Relaxed surfaces of SrTa2O6 (I4/mmm)

Miller indices refer to the conventional cell with roughly a = 11.2 Å, c = 7.9 Å. A slab's termination, or an adsorbate's site, needn't be the most stable one. Unless it was free, the lattice is the bulk crystal's, which may come from another functional.

A (001) slab (72 O, 12 Sr and 24 Ta atoms), relaxed in r2SCAN with the first 48 atoms held:
108
Lattice="11.1724 0 0 0 11.1724 0 0 0 27.2811" pbc="T T F"
O 0 0 11.66
O 5.586 0 11.66
O 2.83 2.83 11.66
Sr 5.586 2.784 11.66
O 8.343 2.83 11.66
O 0 5.586 11.66
Sr 2.784 5.586 11.66
O 5.586 5.586 11.66
Sr 8.389 5.586 11.66
O 2.83 8.343 11.66
O 8.343 8.343 11.66
Sr 5.586 8.389 11.66
O 4.193 4.193 13.499
O 6.979 4.193 13.499
O 4.193 6.979 13.499
O 6.979 6.979 13.499
Ta 0 0 13.562
Ta 5.586 0 13.641
O 4.188 1.398 13.641
O 6.984 1.398 13.641
Ta 2.793 2.793 13.641
Ta 8.379 2.793 13.641
O 1.398 4.188 13.641
O 9.775 4.188 13.641
Ta 0 5.586 13.641
O 1.398 6.984 13.641
O 9.775 6.984 13.641
Ta 2.793 8.379 13.641
Ta 8.379 8.379 13.641
O 4.188 9.775 13.641
O 6.984 9.775 13.641
Ta 5.586 5.586 13.719
O 1.393 1.393 13.782
O 9.779 1.393 13.782
O 1.393 9.779 13.782
O 9.779 9.779 13.782
O 0 0 15.621
Sr 2.803 0 15.621
O 5.586 0 15.621
Sr 8.37 0 15.621
Sr 0 2.803 15.621
O 2.756 2.756 15.621
O 8.416 2.756 15.621
O 0 5.586 15.621
O 5.586 5.586 15.621
Sr 0 8.37 15.621
O 2.756 8.416 15.621
O 8.416 8.416 15.621
O 0 0 7.703
Sr 2.85 0 7.743
O 5.586 0 7.687
Sr 8.322 0 7.743
O 2.551 2.551 7.674
O 8.622 2.551 7.674
Sr 0 2.85 7.743
O 0 5.586 7.687
Sr 0 8.322 7.743
O 2.551 8.622 7.674
O 8.622 8.622 7.674
Ta 5.586 0 9.51
Ta 2.762 2.762 9.497
Ta 8.411 2.762 9.497
Ta 0 5.586 9.51
Ta 2.762 8.411 9.497
Ta 8.411 8.411 9.497
Ta 0 0 9.677
O 1.389 1.389 9.658
O 4.188 1.412 9.673
O 6.985 1.412 9.673
O 9.784 1.389 9.658
O 1.412 4.188 9.673
O 4.218 4.218 9.715
O 6.954 4.218 9.715
O 9.761 4.188 9.673
O 1.412 6.985 9.673
O 4.218 6.954 9.715
O 6.954 6.954 9.715
O 9.761 6.985 9.673
O 1.389 9.784 9.658
O 4.188 9.761 9.673
O 6.985 9.761 9.673
O 9.784 9.784 9.658
Ta 5.586 5.586 9.771
Ta 5.586 0 17.459
Ta 2.853 2.853 17.457
Ta 8.32 2.853 17.457
Ta 0 5.586 17.459
Ta 5.586 5.586 17.456
Ta 2.853 8.32 17.457
Ta 8.32 8.32 17.457
O 1.464 1.464 17.594
O 9.708 1.464 17.594
O 1.464 9.708 17.594
O 9.708 9.708 17.594
O 4.179 1.373 17.69
O 6.993 1.373 17.69
O 1.373 4.179 17.69
O 9.799 4.179 17.69
O 1.373 6.993 17.69
O 9.799 6.993 17.69
O 4.179 9.799 17.69
O 6.993 9.799 17.69
O 4.209 4.209 17.835
O 6.963 4.209 17.835
O 4.209 6.963 17.835
O 6.963 6.963 17.835
Ta 0 0 17.89
O 0 0 19.621

A (201) slab (120 O, 20 Sr and 40 Ta atoms), relaxed in r2SCAN with the first 44 atoms held:
180
Lattice="11.1724 0 0 0 19.3849 0 0 0 26.8127" pbc="T T F"
Ta 0 14.594 12.22
Ta 0 4.838 12.265
Ta 5.586 4.774 12.31
Ta 2.793 9.684 12.265
Ta 8.379 9.684 12.265
Ta 5.586 14.53 12.265
Ta 2.793 19.376 12.265
Ta 8.379 19.376 12.265
O 4.193 5.757 13.322
O 6.979 5.757 13.322
O 1.393 10.607 13.327
O 9.779 10.607 13.327
O 1.398 0.796 13.405
O 9.775 0.796 13.405
O 0 3.22 13.406
O 5.586 3.22 13.406
O 1.398 5.643 13.407
O 9.775 5.643 13.407
O 2.83 8.045 13.376
O 8.343 8.045 13.376
Sr 5.586 8.071 13.414
O 4.188 10.488 13.405
O 6.984 10.488 13.405
O 0 12.912 13.406
Sr 2.803 12.912 13.406
O 5.586 12.912 13.406
Sr 8.37 12.912 13.406
O 4.188 15.336 13.407
O 6.984 15.336 13.407
O 2.83 17.779 13.436
Sr 5.586 17.753 13.399
O 8.343 17.779 13.436
O 4.193 0.682 13.491
O 6.979 0.682 13.491
O 1.393 15.217 13.485
O 9.779 15.217 13.485
Ta 0 1.601 14.548
Ta 5.586 1.666 14.502
Ta 2.793 6.448 14.548
Ta 8.379 6.448 14.548
Ta 5.586 11.294 14.548
Ta 2.793 16.14 14.548
Ta 8.379 16.14 14.548
Ta 0 11.23 14.593
O 2.047 6.237 6.581
O 5.216 2.697 6.656
O 3.261 15.338 6.782
Sr 4.32 5.138 7.292
Sr 5.558 14.762 8.014
Ta 1.232 6.202 8.169
Ta 2.156 15.234 8.178
Ta 5.177 2.075 8.333
Sr 8.839 0.235 8.518
O 10.659 6.96 8.513
O 5.732 16.992 8.462
O 3.105 2.037 8.561
O 5.46 9.446 8.606
O 1.627 13.429 8.575
O 5.377 6.792 8.681
O 4.324 12.49 8.75
O 1.273 16.86 8.651
O 7.36 11.898 8.761
O 8.005 14.438 8.785
O 9.538 17.327 8.845
O 5.169 0.154 8.862
O 7.041 2.255 8.92
O 2.287 4.809 8.944
Sr 2.574 19.117 8.901
O 0.131 19.368 8.986
O 9.674 2.446 9.139
O 1.931 7.59 9.135
O 11.104 9.885 9.132
O 4.742 3.69 9.214
Ta 5.675 11.195 9.208
O 3.437 15.031 9.465
Ta 0.039 8.303 9.938
Ta 10.97 17.682 9.857
Ta 5.505 8.039 10.002
Ta 8.282 13.15 9.981
Ta 5.63 17.885 10.031
Ta 2.915 3.263 10.123
Ta 2.884 13.015 10.062
Ta 8.309 3.092 10.199
O 6.91 4.358 10.933
O 5.62 11.061 10.934
O 2.669 11.307 10.928
O 7.13 18.678 10.861
O 1.234 3.756 11.041
O 7.086 8.615 11
O 3.994 8.71 11.013
O 9.893 13.559 11.008
Sr 0.044 1.513 11.088
O 2.809 1.576 11.073
O 9.611 4.248 11.111
O 0.183 6.343 11.078
O 9.723 8.656 11.136
O 8.566 11.23 11.126
Sr 11.169 11.314 11.143
O 11.155 16.097 11.112
O 4.122 18.438 11.067
O 1.446 18.65 11.121
O 9.779 18.792 11.092
Sr 8.468 6.441 11.24
O 7.038 13.671 11.237
O 5.666 16.215 11.178
Sr 2.726 6.464 11.275
O 5.459 6.569 11.303
O 1.309 8.934 11.289
O 1.449 13.607 11.26
O 4.18 13.599 11.334
O 8.313 1.746 11.418
O 3.914 4.183 11.427
O 3.914 2.257 15.386
O 8.313 4.693 15.395
O 4.18 12.225 15.479
O 1.309 16.89 15.524
O 5.459 19.255 15.509
Sr 2.726 19.36 15.538
O 5.666 9.609 15.635
O 1.449 12.217 15.553
O 7.038 12.153 15.575
Sr 8.468 19.383 15.572
O 0.183 0.096 15.735
O 9.611 2.191 15.702
Sr 0.044 4.926 15.725
O 2.809 4.863 15.74
O 9.779 7.032 15.72
O 1.446 7.174 15.692
O 4.122 7.386 15.745
O 11.155 9.727 15.701
Sr 11.169 14.51 15.669
O 8.566 14.594 15.687
O 9.723 17.168 15.677
O 1.234 2.683 15.772
O 9.893 12.265 15.805
O 3.994 17.114 15.8
O 7.086 17.209 15.813
O 6.91 2.081 15.88
O 2.669 14.517 15.885
O 5.62 14.763 15.878
O 7.13 7.146 15.952
Ta 8.309 3.347 16.614
Ta 2.915 3.176 16.69
Ta 5.63 7.939 16.781
Ta 8.282 12.674 16.831
Ta 2.884 12.809 16.75
Ta 5.505 17.785 16.81
Ta 0.039 17.521 16.874
Ta 10.97 8.142 16.955
O 3.437 10.793 17.347
O 4.742 2.749 17.598
Ta 5.675 14.629 17.605
O 9.674 3.993 17.674
O 11.104 15.939 17.681
O 1.931 18.234 17.678
O 0.131 6.456 17.827
O 2.287 1.63 17.868
O 7.041 4.185 17.892
Sr 2.574 6.707 17.911
O 5.169 6.285 17.951
O 9.538 8.497 17.967
O 8.005 11.386 18.027
O 4.324 13.334 18.063
O 7.36 13.926 18.052
O 5.377 19.032 18.131
O 1.273 8.964 18.162
O 1.627 12.395 18.238
O 5.46 16.378 18.207
O 3.105 4.402 18.252
Sr 8.839 6.204 18.295
O 10.659 18.864 18.299
O 5.732 8.832 18.351
Ta 5.177 4.364 18.48
Ta 1.232 0.237 18.644
Ta 2.156 10.59 18.635
Sr 5.558 11.062 18.799
Sr 4.32 1.301 19.521
O 3.261 10.486 20.03
O 2.047 0.202 20.232
O 5.216 3.743 20.156

A (001) slab (72 O, 12 Sr and 24 Ta atoms), relaxed in r2SCAN with the first 36 atoms held:
108
Lattice="11.1724 0 0 0 11.1724 0 0 0 25.4428" pbc="T T F"
Ta 0 0 11.724
O 4.193 4.193 11.66
O 6.979 4.193 11.66
O 4.193 6.979 11.66
O 6.979 6.979 11.66
Ta 5.586 0 11.802
O 4.188 1.398 11.802
O 6.984 1.398 11.802
Ta 2.793 2.793 11.802
Ta 8.379 2.793 11.802
O 1.398 4.188 11.802
O 9.775 4.188 11.802
Ta 0 5.586 11.802
O 1.398 6.984 11.802
O 9.775 6.984 11.802
Ta 2.793 8.379 11.802
Ta 8.379 8.379 11.802
O 4.188 9.775 11.802
O 6.984 9.775 11.802
O 1.393 1.393 11.944
O 9.779 1.393 11.944
Ta 5.586 5.586 11.881
O 1.393 9.779 11.944
O 9.779 9.779 11.944
O 0 0 13.782
Sr 2.803 0 13.782
O 5.586 0 13.782
Sr 8.37 0 13.782
Sr 0 2.803 13.782
O 2.756 2.756 13.782
O 8.416 2.756 13.782
O 0 5.586 13.782
O 5.586 5.586 13.782
Sr 0 8.37 13.782
O 2.756 8.416 13.782
O 8.416 8.416 13.782
O 1.39 1.39 7.488
O 9.782 1.39 7.488
O 1.39 9.782 7.488
O 9.782 9.782 7.488
O 4.213 1.424 7.562
O 6.959 1.424 7.562
O 1.424 4.213 7.562
O 4.187 4.187 7.625
O 6.985 4.187 7.625
O 9.748 4.213 7.562
O 1.424 6.959 7.562
O 4.187 6.985 7.625
O 6.985 6.985 7.625
O 9.748 6.959 7.562
O 4.213 9.748 7.562
O 6.959 9.748 7.562
Ta 5.586 0 7.818
Ta 2.729 2.729 7.835
Ta 8.444 2.729 7.835
Ta 0 5.586 7.818
Ta 5.586 5.586 7.786
Ta 2.729 8.444 7.835
Ta 8.444 8.444 7.835
Ta 0 0 7.873
O 5.586 0 9.637
O 2.853 2.853 9.647
O 8.319 2.853 9.647
O 0 5.586 9.637
O 5.586 5.586 9.627
O 2.853 8.319 9.647
O 8.319 8.319 9.647
O 0 0 9.657
Sr 5.586 2.751 9.907
Sr 2.751 5.586 9.907
Sr 8.421 5.586 9.907
Sr 5.586 8.421 9.907
O 1.402 1.402 15.658
O 9.77 1.402 15.658
O 1.402 9.77 15.658
O 9.77 9.77 15.658
O 4.191 1.405 15.781
O 6.981 1.405 15.781
O 1.405 4.191 15.781
O 4.197 4.197 15.826
O 6.976 4.197 15.826
O 9.767 4.191 15.781
O 1.405 6.981 15.781
O 4.197 6.976 15.826
O 6.976 6.976 15.826
O 9.767 6.981 15.781
O 4.191 9.767 15.781
O 6.981 9.767 15.781
Ta 5.586 5.586 15.863
Ta 5.586 0 15.986
Ta 2.777 2.777 16.01
Ta 8.396 2.777 16.01
Ta 0 5.586 15.986
Ta 2.777 8.396 16.01
Ta 8.396 8.396 16.01
Ta 0 0 16.129
Sr 5.586 2.738 17.723
Sr 2.738 5.586 17.723
Sr 8.434 5.586 17.723
Sr 5.586 8.434 17.723
O 5.586 0 17.793
O 3.022 3.022 17.807
O 8.15 3.022 17.807
O 0 5.586 17.793
O 5.586 5.586 17.799
O 3.022 8.15 17.807
O 8.15 8.15 17.807
O 0 0 17.855

A (110) slab (48 O, 8 Sr and 16 Ta atoms), relaxed in r2SCAN with the first 30 atoms held:
72
Lattice="7.9207 0 0 3.9604 7.9001 0 0 0 31.2087" pbc="T T F"
O 0 0 13.627
Ta 2.059 0 13.627
O 3.96 0 13.627
Ta 5.862 0 13.627
O 1.838 1.97 13.627
O 6.082 1.97 13.627
O 7.921 3.898 13.627
Ta 1.98 3.95 13.627
O 3.96 4.002 13.627
Ta 5.941 3.95 13.627
O 5.799 5.93 13.627
O 10.043 5.93 13.627
O 1.838 0 15.597
O 6.082 0 15.597
Sr 7.921 1.982 15.609
O 1.98 3.95 15.6
O 5.941 3.95 15.6
Sr 3.96 5.918 15.609
O 0 0 17.525
Ta 1.98 0 17.577
O 3.96 0 17.629
Ta 5.941 0 17.577
O 1.98 1.973 17.577
O 5.941 1.973 17.577
Ta 1.98 3.95 17.577
O 3.96 3.95 17.577
Ta 5.941 3.95 17.577
O 7.921 3.95 17.577
O 5.941 5.927 17.577
O 9.901 5.927 17.577
O 2.151 3.827 7.646
O 5.77 3.827 7.646
Sr 3.96 2.268 7.751
O 3.96 0.039 9.21
Ta 5.978 4.045 9.411
Ta 9.864 4.045 9.411
O 1.994 1.898 9.495
O 5.927 1.898 9.495
O 7.921 3.876 9.648
O 5.887 5.994 9.552
O 9.955 5.994 9.552
O 7.921 0.018 9.662
O 3.96 3.92 9.703
Ta 2.017 0.018 9.794
Ta 5.903 0.018 9.794
O 1.968 0.021 11.617
O 5.953 0.021 11.617
Sr 7.921 2.226 11.583
Sr 3.96 5.662 11.581
O 5.952 3.944 11.673
O 9.889 3.944 11.673
O 6.082 7.883 19.522
O 9.759 7.883 19.522
Sr 3.96 1.787 19.622
O 6.022 3.972 19.599
O 9.819 3.972 19.599
Sr 7.921 6.091 19.565
Ta 1.983 3.945 21.426
Ta 5.938 3.945 21.426
O 7.921 7.812 21.439
O 2.066 2.016 21.578
O 5.855 2.016 21.578
O 3.96 7.848 21.555
Ta 1.896 0.059 21.734
Ta 6.024 0.059 21.734
O 3.96 3.957 21.655
O 6.092 5.838 21.673
O 9.749 5.838 21.673
O 7.921 3.933 21.96
Sr 7.921 6.274 23.489
O 6.096 7.786 23.506
O 9.745 7.786 23.506

A (112) slab (72 O, 12 Sr and 24 Ta atoms), relaxed in r2SCAN with the first 42 atoms held:
108
Lattice="8.8372 0 0 0 15.8001 0 0 0 26.0234" pbc="T T F"
O 8.027 7.9 11.115
O 7.961 3.95 11.24
Sr 3.546 5.918 11.243
Sr 3.546 9.882 11.243
O 7.961 11.85 11.24
O 7.9 0 11.369
O 0.951 5.93 11.998
O 0.951 9.87 11.998
Ta 0.923 0 12.054
O 5.352 0 12.148
Ta 0.887 3.95 12.125
O 5.306 3.95 12.125
O 5.26 7.9 12.101
Ta 0.887 11.85 12.125
O 5.306 11.85 12.125
Ta 0.852 7.9 12.195
O 0.824 1.97 12.252
O 0.824 13.83 12.252
O 2.712 7.9 12.881
Sr 7.066 1.982 13.007
O 2.651 3.95 13.009
O 2.651 11.85 13.009
Sr 7.066 13.818 13.007
O 2.585 0 13.134
O 0 0 13.895
Ta 4.419 0 13.895
O 4.419 1.973 13.895
O 0 3.898 13.895
Ta 4.419 3.95 13.895
O 4.419 5.927 13.895
O 0 7.9 13.895
Ta 4.419 7.9 13.895
O 4.419 9.873 13.895
O 0 11.902 13.895
Ta 4.419 11.85 13.895
O 4.419 13.827 13.895
O 6.252 0 14.655
Sr 1.772 1.982 14.783
O 6.186 3.95 14.781
O 6.186 11.85 14.781
Sr 1.772 13.818 14.783
O 6.125 7.9 14.909
O 1.251 11.617 7.229
O 1.378 7.837 7.457
O 2.061 4.842 7.735
Sr 8.495 9.872 7.83
Sr 6.077 13.705 7.759
O 2.548 1.721 7.995
O 2.162 14.193 8.073
O 4.197 12.275 8.271
Ta 2.378 12.212 8.517
O 7.259 4.17 8.632
O 7.218 7.953 8.61
O 7.062 11.701 8.586
O 7.165 15.63 8.629
Ta 2.74 3.538 8.735
Ta 2.676 8.257 8.682
Sr 8.816 6.003 8.783
Ta 2.758 15.797 8.786
O 2.657 10.076 8.878
O 4.525 15.591 9.107
O 4.39 7.673 9.228
O 4.419 4.022 9.298
Ta 6.332 0.073 10.21
Ta 6.351 3.985 10.171
Ta 6.323 7.887 10.246
O 6.181 1.965 10.296
O 1.801 3.867 10.294
O 1.845 7.721 10.252
O 5.839 9.882 10.268
Ta 6.371 11.785 10.335
O 1.807 12.089 10.338
O 6.106 13.711 10.264
O 1.941 0.132 10.397
O 6.118 5.958 10.358
O 8.003 13.859 15.571
O 8.079 1.962 15.662
O 7.962 5.93 15.749
Ta 7.902 7.819 15.658
O 3.501 8.209 15.702
O 3.497 11.935 15.726
O 3.517 3.633 15.782
O 8.172 9.848 15.776
Ta 8.014 11.895 15.795
O 3.487 15.736 15.786
Ta 7.72 0.018 15.924
Ta 7.796 3.96 15.873
Sr 5.479 10.006 16.472
O 0.953 12.194 16.621
O 0.971 15.724 16.698
O 0.931 3.761 16.832
O 0.706 7.726 17.021
Ta 2.425 8.379 17.219
Ta 2.662 3.505 17.426
O 6.871 4.12 17.405
O 6.885 8.1 17.374
O 7.163 11.57 17.412
Ta 2.795 11.955 17.449
Ta 2.628 15.677 17.403
O 6.869 15.787 17.441
Sr 5.408 6.068 17.516
O 1.96 10.132 17.843
O 2.819 13.887 18.023
O 2.845 1.637 18.096
O 4.234 11.248 18.244
Sr 8.36 9.74 18.298
O 3.406 4.765 18.423
O 3.455 7.583 18.428

A (110) slab (96 O, 16 Sr and 32 Ta atoms), relaxed in r2SCAN with the first 60 atoms held:
144
Lattice="8.8372 0 0 1.7379 14.1616 0 0 0 31.2117" pbc="T T F"
O 0 0 13.63
Ta 4.419 0 13.63
O 6.125 1.014 13.63
Ta 7.985 1.7 13.63
O 3.577 1.793 13.63
O 0.81 2.78 13.63
Ta 2.644 3.54 13.63
O 7.062 3.54 13.63
O 4.477 4.301 13.63
O 1.71 5.287 13.63
Ta 6.14 5.381 13.63
O 8 6.067 13.63
Ta 0.869 7.081 13.63
O 5.288 7.081 13.63
O 2.575 8.095 13.63
Ta 4.435 8.781 13.63
O 8.865 8.874 13.63
O 6.098 9.861 13.63
O 3.513 10.621 13.63
Ta 7.931 10.621 13.63
O 9.765 11.382 13.63
O 6.998 12.368 13.63
Ta 2.59 12.462 13.63
O 4.45 13.147 13.63
O 4.419 0 15.603
O 7.886 1.897 15.6
Sr 5.291 2.652 15.612
O 2.644 3.54 15.603
Sr 8.834 4.429 15.612
O 6.239 5.184 15.6
O 0.869 7.081 15.603
O 4.336 8.978 15.6
Sr 1.741 9.733 15.612
O 7.931 10.621 15.603
Sr 5.284 11.509 15.612
O 2.689 12.265 15.6
O 7.062 3.54 17.528
O 3.513 10.621 17.528
O 0 0 17.632
Ta 4.419 0 17.58
O 6.186 0.886 17.58
O 3.531 1.77 17.58
Ta 7.95 1.77 17.58
O 0.877 2.654 17.58
Ta 2.644 3.54 17.58
O 4.411 4.426 17.58
O 1.756 5.311 17.58
Ta 6.175 5.311 17.58
O 7.939 6.195 17.58
Ta 0.869 7.081 17.58
O 5.288 7.081 17.632
O 2.636 7.967 17.58
Ta 4.4 8.851 17.58
O 8.819 8.851 17.58
O 6.164 9.735 17.58
Ta 7.931 10.621 17.58
O 9.699 11.507 17.58
Ta 2.625 12.391 17.58
O 7.044 12.391 17.58
O 4.389 13.276 17.58
O 2.709 3.776 7.712
Sr 3.415 6.127 7.651
O 0.886 7.05 7.714
O 4.621 8.432 7.723
O 5.923 5.636 7.799
Sr 7.097 7.753 7.817
O 1.745 14.154 9.341
O 7.024 12.39 9.436
O 6.159 0.86 9.471
Ta 2.601 3.444 9.463
Ta 0.885 6.996 9.543
Ta 4.434 8.774 9.52
O 8.776 8.962 9.483
O 6.235 9.831 9.501
O 9.742 11.522 9.504
O 4.42 13.239 9.505
O 3.596 1.708 9.587
O 0.779 2.643 9.607
Ta 6.097 5.288 9.618
O 3.499 10.704 9.644
O 7.048 3.438 9.652
O 1.76 5.301 9.747
O 7.933 6.186 9.678
O 2.652 8.004 9.673
Ta 7.949 1.699 9.787
O 4.387 4.393 9.772
Ta 7.973 10.682 9.777
Ta 2.622 12.458 9.766
Ta 6.177 14.15 9.765
O 5.347 7.121 9.904
O 7.872 1.725 11.628
Sr 5.172 2.811 11.622
Sr 8.882 4.523 11.605
Sr 1.837 9.539 11.575
O 7.933 10.705 11.622
Sr 5.237 11.387 11.595
O 2.665 12.39 11.618
O 6.189 14.086 11.612
O 2.623 3.456 11.694
O 6.286 5.101 11.696
O 9.682 7.175 11.674
O 4.353 9.083 11.68
O 2.605 3.42 19.517
O 6.163 5.35 19.525
O 9.645 7.17 19.529
Sr 7.03 7.824 19.541
O 4.49 8.871 19.528
Sr 1.828 1.063 19.613
O 7.959 1.617 19.596
Sr 3.502 6.17 19.568
O 7.953 10.734 19.589
O 2.573 12.502 19.595
Sr 8.816 13.274 19.609
O 6.185 14.095 19.609
O 5.326 7.125 21.278
Ta 7.94 1.792 21.445
O 4.337 4.521 21.415
O 1.809 5.328 21.446
Ta 7.94 10.64 21.431
Ta 2.669 12.334 21.44
O 7.847 6.316 21.509
O 2.701 7.859 21.51
Ta 6.161 14.148 21.463
O 3.521 1.677 21.624
O 0.854 2.537 21.6
Ta 6.161 5.178 21.605
Ta 0.862 7.006 21.628
O 10.557 14.154 21.626
O 6.196 0.791 21.684
Ta 4.355 8.855 21.655
O 8.743 8.935 21.717
O 6.273 9.741 21.724
O 9.682 11.621 21.685
O 4.358 13.318 21.711
O 7.067 3.449 21.777
Ta 2.643 3.516 21.752
O 3.476 10.673 21.753
O 7.063 12.416 21.768
O 5.916 5.623 23.39
Sr 7.034 7.751 23.411
O 4.589 8.454 23.446
O 2.731 3.8 23.508
Sr 3.412 6.199 23.545
O 9.695 7.038 23.461
